Relaxed structures from a DFT study of the coincidence interface of Cu(111) with two sheets of graphene

They can include metastable forms and reference structures, such as a clean host or a free molecule. Learned potentials proposed many of the starting structures, and made any amorphous part.

A slab (C52Cu84), relaxed in r2SCAN+rVV10 with the first 38 atoms held:
136
Lattice="7.5521 4.3602 0 -7.5521 4.3602 0 0 0 31.8492" pbc="T T F"
C -0.976 0.973 9.822
C 1.734 1.643 9.819
C 3.09 1.979 9.82
C -0.589 2.314 9.815
C 0.766 2.649 9.813
C -2.913 2.985 9.818
C -1.557 3.321 9.814
C 3.477 3.32 9.818
C -5.236 3.655 9.819
C 4.833 3.656 9.822
C -3.881 3.991 9.82
C 1.154 3.991 9.807
C 2.509 4.326 9.814
C -6.204 4.662 9.82
C -1.17 4.662 9.807
C 0.186 4.997 9.804
C 5.22 4.997 9.822
C -3.493 5.333 9.819
C -2.138 5.669 9.813
C 2.897 5.668 9.815
C 4.252 6.003 9.822
C 0.573 6.339 9.807
C 1.929 6.674 9.813
C -1.75 7.01 9.815
C -0.395 7.345 9.814
C -0.008 8.687 9.818
Cu -1.072 1.363 13.077
Cu 1.446 1.365 13.077
Cu -4.851 3.545 13.077
Cu -2.331 3.542 13.079
Cu 0.188 3.544 13.083
Cu 2.705 3.545 13.079
Cu 5.219 3.543 13.077
Cu -3.59 5.722 13.077
Cu -1.074 5.722 13.083
Cu 1.443 5.726 13.083
Cu 3.962 5.725 13.077
Cu 0.183 7.905 13.079
C 0.27 1.26 6.49
C 1.625 1.595 6.491
C -2.054 1.931 6.491
C -0.699 2.266 6.491
C -4.378 2.601 6.491
C -3.022 2.937 6.492
C 2.013 2.937 6.49
C 3.368 3.272 6.491
C -5.346 3.608 6.491
C -0.311 3.607 6.49
C 1.044 3.943 6.49
C 6.079 3.943 6.491
C -2.635 4.278 6.491
C -1.279 4.614 6.49
C 3.755 4.614 6.491
C -4.959 4.949 6.491
C 5.111 4.949 6.492
C -3.603 5.285 6.491
C 1.432 5.285 6.489
C 2.787 5.62 6.491
C -0.892 5.955 6.489
C 0.463 6.291 6.49
C -3.216 6.626 6.49
C -1.86 6.961 6.491
C 0.851 7.632 6.49
C -0.118 8.638 6.491
Cu 0.186 0.638 15.112
Cu -3.591 2.817 15.112
Cu -1.073 2.817 15.113
Cu 1.446 2.817 15.114
Cu 3.963 2.817 15.112
Cu -4.849 4.997 15.112
Cu -2.332 4.996 15.114
Cu 0.186 4.997 15.116
Cu 2.704 4.997 15.113
Cu 5.221 4.997 15.111
Cu -1.073 7.178 15.113
Cu 1.444 7.178 15.114
Cu -2.332 2.09 17.159
Cu 0.186 2.09 17.16
Cu 2.704 2.09 17.16
Cu -6.107 4.271 17.16
Cu -3.59 4.27 17.16
Cu -1.073 4.27 17.161
Cu 1.445 4.271 17.161
Cu 3.962 4.27 17.159
Cu 6.479 4.271 17.159
Cu -2.331 6.45 17.16
Cu 0.186 6.451 17.161
Cu 2.703 6.451 17.16
Cu -1.072 1.364 19.213
Cu 1.445 1.364 19.213
Cu -4.849 3.544 19.213
Cu -2.331 3.544 19.213
Cu 0.186 3.544 19.214
Cu 2.704 3.544 19.213
Cu 5.221 3.544 19.213
Cu -3.59 5.724 19.213
Cu -1.072 5.724 19.213
Cu 1.445 5.724 19.214
Cu 3.962 5.724 19.213
Cu 0.186 7.904 19.213
Cu 0.186 0.637 21.267
Cu -3.59 2.817 21.267
Cu -1.072 2.817 21.267
Cu 1.445 2.817 21.267
Cu 3.963 2.817 21.267
Cu -4.848 4.997 21.267
Cu -2.331 4.997 21.267
Cu 0.186 4.997 21.267
Cu 2.704 4.997 21.267
Cu 5.221 4.997 21.267
Cu -1.072 7.177 21.267
Cu 1.445 7.177 21.267
Cu -2.331 2.09 23.316
Cu 0.187 2.09 23.316
Cu 2.704 2.09 23.316
Cu -6.107 4.271 23.316
Cu -3.59 4.27 23.316
Cu -1.072 4.271 23.316
Cu 1.445 4.27 23.316
Cu 3.962 4.271 23.316
Cu 6.48 4.27 23.316
Cu -2.331 6.451 23.316
Cu 0.186 6.451 23.316
Cu 2.704 6.451 23.316
Cu -1.072 1.364 25.354
Cu 1.445 1.364 25.354
Cu -4.848 3.544 25.354
Cu -2.331 3.544 25.354
Cu 0.186 3.544 25.354
Cu 2.704 3.544 25.353
Cu 5.221 3.544 25.354
Cu -3.59 5.724 25.354
Cu -1.072 5.724 25.354
Cu 1.445 5.724 25.354
Cu 3.963 5.724 25.354
Cu 0.186 7.904 25.354

A slab (C52Cu84), relaxed in r2SCAN+rVV10 with the first 38 atoms held:
136
Lattice="7.5521 4.3602 0 -7.5521 4.3602 0 0 0 33.0711" pbc="T T F"
C -0.976 0.973 13.078
C 1.734 1.643 13.075
C 3.09 1.979 13.076
C -0.589 2.314 13.071
C 0.766 2.649 13.07
C -2.913 2.985 13.075
C -1.557 3.321 13.07
C 3.477 3.32 13.075
C -5.236 3.655 13.075
C 4.833 3.656 13.078
C -3.881 3.991 13.076
C 1.154 3.991 13.063
C 2.509 4.326 13.07
C -6.204 4.662 13.076
C -1.17 4.662 13.063
C 0.186 4.997 13.061
C 5.22 4.997 13.078
C -3.493 5.333 13.075
C -2.138 5.669 13.07
C 2.897 5.668 13.071
C 4.252 6.003 13.078
C 0.573 6.339 13.063
C 1.929 6.674 13.07
C -1.75 7.01 13.071
C -0.395 7.345 13.07
C -0.008 8.687 13.075
Cu -1.072 1.363 16.333
Cu 1.446 1.365 16.334
Cu -4.851 3.545 16.334
Cu -2.331 3.542 16.336
Cu 0.188 3.544 16.339
Cu 2.705 3.545 16.336
Cu 5.219 3.543 16.333
Cu -3.59 5.722 16.334
Cu -1.074 5.722 16.339
Cu 1.443 5.726 16.339
Cu 3.962 5.725 16.333
Cu 0.183 7.905 16.336
Cu -0.705 1.758 6.481
Cu 1.813 1.757 6.484
Cu -4.482 3.937 6.479
Cu -1.964 3.938 6.48
Cu 0.554 3.937 6.482
Cu 3.072 3.937 6.477
Cu 5.59 3.938 6.48
Cu -3.222 6.117 6.483
Cu -0.705 6.117 6.484
Cu 1.812 6.116 6.477
Cu 4.33 6.118 6.473
Cu 0.554 8.297 6.483
C 0.453 1.266 9.755
C 1.809 1.601 9.754
C -1.871 1.936 9.759
C -0.515 2.272 9.756
C -4.194 2.607 9.76
C -2.839 2.942 9.76
C 2.196 2.943 9.755
C 3.551 3.278 9.758
C -5.162 3.613 9.758
C -0.128 3.613 9.753
C 1.227 3.949 9.755
C 6.262 3.949 9.756
C -2.452 4.284 9.755
C -1.096 4.62 9.754
C 3.938 4.62 9.76
C -4.775 4.955 9.756
C 5.294 4.955 9.761
C -3.42 5.29 9.756
C 1.615 5.291 9.756
C 2.97 5.626 9.761
C -0.709 5.961 9.752
C 0.647 6.297 9.755
C -3.033 6.632 9.755
C -1.677 6.967 9.755
C 1.034 7.638 9.755
C 0.066 8.644 9.755
Cu 0.186 0.638 18.37
Cu -3.591 2.817 18.37
Cu -1.074 2.817 18.371
Cu 1.445 2.817 18.372
Cu 3.962 2.817 18.37
Cu -4.849 4.997 18.371
Cu -2.333 4.996 18.372
Cu 0.186 4.997 18.374
Cu 2.703 4.998 18.372
Cu 5.22 4.997 18.369
Cu -1.074 7.178 18.372
Cu 1.444 7.179 18.372
Cu -2.332 2.09 20.421
Cu 0.186 2.091 20.421
Cu 2.703 2.09 20.421
Cu -6.108 4.271 20.421
Cu -3.591 4.27 20.421
Cu -1.074 4.27 20.422
Cu 1.445 4.271 20.422
Cu 3.962 4.271 20.421
Cu 6.479 4.271 20.421
Cu -2.332 6.451 20.421
Cu 0.185 6.451 20.422
Cu 2.703 6.451 20.421
Cu -1.073 1.364 22.474
Cu 1.444 1.364 22.475
Cu -4.85 3.544 22.474
Cu -2.332 3.544 22.475
Cu 0.185 3.544 22.475
Cu 2.703 3.544 22.475
Cu 5.22 3.544 22.474
Cu -3.591 5.724 22.474
Cu -1.074 5.724 22.475
Cu 1.444 5.724 22.475
Cu 3.961 5.724 22.474
Cu 0.185 7.904 22.475
Cu 0.185 0.637 24.526
Cu -3.591 2.817 24.526
Cu -1.074 2.817 24.526
Cu 1.444 2.818 24.526
Cu 3.961 2.817 24.526
Cu -4.849 4.997 24.526
Cu -2.332 4.997 24.526
Cu 0.185 4.998 24.526
Cu 2.703 4.998 24.526
Cu 5.22 4.997 24.526
Cu -1.074 7.178 24.526
Cu 1.444 7.178 24.526
Cu -2.332 2.091 26.565
Cu 0.185 2.091 26.565
Cu 2.703 2.091 26.565
Cu -6.108 4.271 26.565
Cu -3.591 4.271 26.565
Cu -1.073 4.271 26.565
Cu 1.444 4.271 26.565
Cu 3.961 4.27 26.565
Cu 6.479 4.271 26.565
Cu -2.332 6.451 26.565
Cu 0.185 6.451 26.565
Cu 2.703 6.451 26.565
